Relaxed point defects in Ta12MoO33 (C2)

Each is one defect in a periodic cell, named by the atoms that it adds and removes. Nearby atoms may have rearranged, and its site needn't be the most stable one. Unless it was free, the lattice is the bulk crystal's, which may come from another functional.

One interstitial Cu atom (CuMo6O198Ta72, charge +1), loosely relaxed in r2SCAN:
277
Lattice="11.1903 -9.5526 0.0007 1.3843 -1.9105 14.8557 -11.1903 -13.3736 -0.0007" pbc="T T T"
Mo -0.003 -14.335 0.003
Mo -0.003 -10.517 0.009
Mo -0.002 -6.697 0.011
Mo -0.004 -2.877 0.001
O -3.432 -17.206 0.14
O -3.44 -13.384 0.149
O 7.761 -11.471 0.148
O -3.425 -9.567 0.144
O 7.761 -7.651 0.14
O 1.457 -19.111 0.166
O 1.473 -15.285 0.208
O -9.717 -13.379 0.2
O 1.471 -11.467 0.215
O 1.471 -7.647 0.217
O -3.439 -5.745 0.159
O 1.47 -3.827 0.211
Ta -3.434 -19.124 0.666
Ta -3.433 -15.309 0.67
Ta 7.761 -13.384 0.678
Ta -3.426 -11.489 0.672
Ta 7.758 -9.567 0.671
Ta -3.423 -7.665 0.681
O -5.211 -15.288 1.215
O 5.981 -13.382 1.222
O -5.219 -11.434 1.208
O 5.982 -9.558 1.222
O -5.218 -7.686 1.212
O 5.98 -5.738 1.219
O -0.211 -21.008 1.443
O -0.207 -17.189 1.448
O -7.268 -9.561 1.354
O 4.003 -15.298 1.506
O -7.188 -13.376 1.5
O -0.217 -13.367 1.456
O 4.002 -11.471 1.512
O -0.218 -9.549 1.461
O 4.002 -7.651 1.51
O -0.218 -5.729 1.462
O 4 -3.831 1.51
O -0.219 -1.907 1.452
Ta 4.159 -17.211 1.964
Ta -7.002 -15.3 2.039
Ta 4.189 -13.374 2.045
Ta -7.031 -11.465 1.96
Ta 4.19 -9.559 2.047
Ta 4.189 -5.742 2.045
O -2.619 -19.102 2.313
O -2.622 -15.285 2.318
O -2.64 -11.465 2.33
O 8.574 -9.548 2.317
O -2.64 -7.65 2.338
O -2.619 -3.815 2.324
O 2.286 -17.217 2.586
O -8.911 -15.279 2.583
O 2.28 -13.379 2.591
O -8.906 -11.443 2.578
O 2.28 -9.554 2.598
O 2.279 -5.737 2.596
O 0.102 -22.914 3.413
Ta 0.626 -20.995 3.429
O 0.097 -19.092 3.414
Ta 0.628 -17.174 3.436
O 0.101 -15.27 3.419
Ta 0.637 -13.352 3.447
O 0.091 -11.45 3.428
O 0.088 -7.632 3.431
Ta 0.637 -5.714 3.45
O 0.098 -3.812 3.423
Ta 0.635 -1.893 3.437
Ta 0.637 -9.533 3.451
O 4.819 -17.239 3.712
O -6.38 -15.3 3.723
O 4.81 -13.37 3.729
O -6.374 -11.43 3.709
O 4.811 -9.56 3.731
O 4.811 -5.737 3.729
Cu -6.334 -9.558 3.807
O -1.513 -21.006 3.999
O -1.513 -17.185 4.001
O -1.521 -13.364 4.009
O 9.673 -11.453 4.007
O -1.523 -9.545 4.014
O -1.523 -5.725 4.012
Ta -2.03 -19.096 4.248
Ta -2.026 -15.276 4.253
Ta -2.025 -11.454 4.264
Ta 9.163 -9.544 4.252
Ta -2.024 -7.633 4.272
Ta -2.024 -3.811 4.26
O -3.748 -19.101 4.846
O -3.746 -15.282 4.849
O 7.444 -9.546 4.849
O 7.444 -13.366 4.855
O -3.755 -11.447 4.853
O -3.754 -7.645 4.862
O 1.227 -21.003 5.163
O 1.228 -17.186 5.168
O 1.221 -13.362 5.185
O 1.216 -9.545 5.191
O 1.217 -5.728 5.189
O 1.219 -1.905 5.176
O -5.628 -17.201 5.478
O 5.552 -15.272 5.461
O -5.634 -13.387 5.453
O 5.563 -11.457 5.482
O 5.56 -7.642 5.472
O -5.583 -9.553 5.635
Ta -5.596 -15.318 5.66
Ta 5.596 -13.341 5.666
Ta 5.594 -9.542 5.663
Ta 5.592 -5.743 5.662
Ta 5.634 -17.121 5.762
Ta -5.555 -11.539 5.756
O -1.207 -19.097 5.979
O -1.207 -15.279 5.985
O -1.218 -11.459 5.997
O 9.985 -9.543 5.982
O -1.218 -7.638 6.004
O -1.207 -3.818 5.99
O 3.722 -17.194 6.313
O -7.472 -15.286 6.326
O 3.719 -13.367 6.335
O -7.467 -11.463 6.308
O 3.718 -9.549 6.336
O 3.717 -5.733 6.334
Ta 2.025 -21.014 7.013
Ta 2.028 -17.189 7.025
Ta -9.166 -15.283 7.024
Ta 2.028 -13.368 7.038
Ta 2.028 -9.549 7.042
Ta 2.027 -5.73 7.039
O 1.508 -19.1 7.131
O 1.505 -15.279 7.141
O -9.686 -13.369 7.132
O 1.502 -3.819 7.145
O 1.499 -11.458 7.152
O 1.498 -7.64 7.155
O -4.907 -15.266 7.429
O 6.284 -13.394 7.436
O 6.283 -9.55 7.432
O 6.283 -5.737 7.43
O 6.297 -17.097 7.487
O -4.885 -11.566 7.478
O -0.115 -21.009 7.697
O -0.113 -17.191 7.701
O -0.122 -13.371 7.713
O 11.067 -11.457 7.707
O -0.125 -9.549 7.719
O -0.124 -5.728 7.718
Ta -0.65 -19.101 7.816
Ta -0.649 -15.283 7.822
Ta -0.645 -11.461 7.833
Ta 10.54 -9.547 7.819
Ta -0.645 -7.638 7.84
Ta -0.648 -3.816 7.828
O -2.338 -19.104 8.521
O -2.339 -15.286 8.522
O 8.851 -13.37 8.529
O -2.335 -11.464 8.539
O 8.851 -9.548 8.522
O -2.335 -7.639 8.55
O 2.588 -21.009 8.846
O 2.601 -17.185 8.855
O -8.608 -15.283 8.86
O 2.587 -13.368 8.873
O 2.585 -9.549 8.878
O 2.585 -5.731 8.874
Ta -4.214 -19.108 9.204
Ta -4.214 -15.291 9.207
Ta 6.979 -13.367 9.214
Ta 6.977 -9.55 9.206
Ta -4.187 -11.476 9.275
O -4.194 -9.554 9.349
Ta -4.188 -7.63 9.281
O -4.183 -17.196 9.375
O 7.028 -15.276 9.436
O -4.162 -13.384 9.433
O 7.008 -11.462 9.378
O 7.011 -7.642 9.383
O 0.158 -22.922 9.666
O 0.16 -19.099 9.663
O 0.156 -15.281 9.674
O 0.157 -11.461 9.684
O 0.157 -7.642 9.688
O 0.157 -3.819 9.677
O 5.129 -17.194 10.028
O -6.071 -15.284 10.001
O 5.124 -13.37 10.014
O -6.064 -11.462 10.012
O 5.125 -9.549 10.014
O 5.124 -5.731 10.012
Ta 3.394 -21.01 10.58
Ta 3.398 -17.188 10.597
Ta -7.793 -15.281 10.59
Ta 3.404 -13.367 10.609
Ta 3.406 -9.546 10.611
Ta 3.404 -5.726 10.607
O 2.89 -19.097 10.836
O 2.892 -15.278 10.849
O -8.3 -13.37 10.834
O 2.892 -3.817 10.849
O 2.895 -11.457 10.858
O 2.894 -7.637 10.86
O -3.436 -19.105 11.134
O -3.431 -15.306 11.138
O 7.759 -13.356 11.144
O -3.405 -11.441 11.15
O 7.757 -9.556 11.135
O -3.424 -7.671 11.165
Ta 0.738 -22.91 11.405
O 1.272 -21.006 11.421
Ta 0.737 -19.088 11.404
O 1.278 -17.185 11.427
Ta 0.74 -15.268 11.413
O 1.279 -13.366 11.44
Ta 0.749 -11.448 11.42
O 1.28 -9.545 11.445
Ta 0.746 -7.627 11.426
O 1.277 -5.725 11.442
Ta 0.741 -3.806 11.416
O 1.275 -1.903 11.431
O -0.906 -19.108 12.26
O -0.902 -15.286 12.272
O 10.288 -13.382 12.274
O -0.894 -11.467 12.282
O 10.287 -9.557 12.264
O -0.899 -7.652 12.287
O 3.963 -21.016 12.507
O 3.996 -17.184 12.533
O -7.195 -15.298 12.526
O 3.999 -13.376 12.545
O 3.998 -9.556 12.547
O 3.998 -5.735 12.543
Ta -2.812 -19.114 12.818
Ta -2.809 -15.298 12.821
Ta 8.383 -13.377 12.827
Ta -2.79 -11.472 12.847
Ta 8.38 -9.56 12.819
Ta -2.796 -7.651 12.858
O 1.596 -22.929 13.391
O -2.625 -21.023 13.353
O 1.589 -19.09 13.39
O -2.621 -17.204 13.358
O 1.593 -15.28 13.405
O 8.571 -15.294 13.367
O -2.624 -13.383 13.362
O 1.596 -11.462 13.412
O 8.569 -11.47 13.359
O -2.617 -9.564 13.381
O 1.597 -7.642 13.413
O 1.595 -3.82 13.404
O -4.604 -19.113 13.643
O 6.588 -17.198 13.65
O -4.605 -15.296 13.638
O 6.588 -13.383 13.649
O -4.611 -11.468 13.606
O 6.588 -9.561 13.644
Ta -6.392 -11.484 14.142
Ta 4.802 -17.195 14.177
Ta -6.387 -15.323 14.17
Ta 4.811 -13.388 14.193
Ta 4.812 -9.573 14.194
Ta 4.809 -5.758 14.191
O -0.097 -21.015 14.64
O 11.099 -11.467 14.648
O 4.805 -19.106 14.695
O -6.382 -17.212 14.719
O -0.094 -17.195 14.653
O 4.809 -15.29 14.724
O -6.383 -13.396 14.69
O -0.096 -13.38 14.663
O 4.809 -11.474 14.725
O -0.096 -9.56 14.669
O 4.809 -7.656 14.723
O -0.094 -5.742 14.656
Mo 1.383 -23.891 14.846
Mo 1.374 -20.061 14.841
